Relaxed surfaces of Rb2K2OCl2 (I4/mmm)

Miller indices refer to the conventional cell with roughly a = 5.2 Å, c = 16.9 Å. A slab's termination, or an adsorbate's site, needn't be the most stable one. Unless it was free, the lattice is the bulk crystal's, which may come from another functional.

A (001) slab (4 Cl, 4 K, 2 O and 4 Rb atoms), relaxed in r2SCAN+rVV10:
14
Lattice="5.0506 0 0 0 5.0506 0 0 0 29.449" pbc="T T F"
Rb 0 0 7.985
Cl 2.525 2.525 8.373
O 0 0 10.586
K 2.525 0 10.598
K 0 2.525 10.598
Cl 2.525 2.525 12.875
Rb 0 0 13.236
Rb 2.525 2.525 16.213
Cl 0 0 16.574
K 2.525 0 18.851
K 0 2.525 18.851
O 2.525 2.525 18.864
Cl 0 0 21.077
Rb 2.525 2.525 21.465

A (110) slab (8 Cl, 8 K, 4 O and 8 Rb atoms), relaxed in r2SCAN+rVV10 with the first 12 atoms held:
28
Lattice="7.1426 0 0 -3.5713 8.2529 0 0 0 30.1853" pbc="T T F"
O 3.571 0 13.307
Cl 0 2.264 13.307
Rb 3.571 2.648 13.307
Rb 0 5.605 13.307
Cl 3.571 5.988 13.307
K 1.786 0 15.093
K 5.357 0 15.093
O 0 0 16.878
Cl 3.571 2.264 16.878
Rb 0 2.648 16.878
Rb 3.571 5.605 16.878
Cl 0 5.988 16.878
K 2.227 0 8.384
O 0.137 0 9.618
Rb -0.253 2.582 9.82
Rb 3.318 5.671 9.82
Cl 3.417 2.361 9.985
Cl -0.154 5.892 9.985
K 5.195 0 11.316
K 1.599 0 11.716
K 5.171 0 18.469
K 1.624 0 18.87
Cl -0.154 2.361 20.201
Cl 3.417 5.892 20.201
Rb 3.318 2.582 20.365
Rb -0.253 5.671 20.365
O 3.709 0 20.567
K 5.799 0 21.801

A (100) slab (10 Cl, 10 K, 5 O and 10 Rb atoms), relaxed in r2SCAN+rVV10:
35
Lattice="5.0506 0 0 0 16.5058 0 0 0 26.0012" pbc="T T F"
K 2.525 0 7.623
O 0 0 7.915
K 2.525 8.253 7.961
Rb 0 2.667 8.239
Rb 0 13.839 8.239
Cl 0 5.94 8.313
Cl 0 10.566 8.313
O 2.525 8.253 10.432
K 0 0 10.465
Cl 2.525 2.215 10.469
Rb 2.525 5.617 10.512
K 0 8.253 10.532
Rb 2.525 10.889 10.512
Cl 2.525 14.29 10.469
O 0 0 13.001
K 2.525 0 13.001
Rb 0 2.662 13.001
Cl 0 5.982 13.001
K 2.525 8.253 13.001
Cl 0 10.524 13.001
Rb 0 13.844 13.001
K 0 0 15.536
Cl 2.525 2.215 15.533
Rb 2.525 5.617 15.489
K 0 8.253 15.469
Rb 2.525 10.889 15.489
Cl 2.525 14.29 15.533
O 2.525 8.253 15.569
Cl 0 5.94 17.688
Cl 0 10.566 17.688
Rb 0 2.667 17.762
Rb 0 13.839 17.762
K 2.525 8.253 18.04
O 0 0 18.086
K 2.525 0 18.379
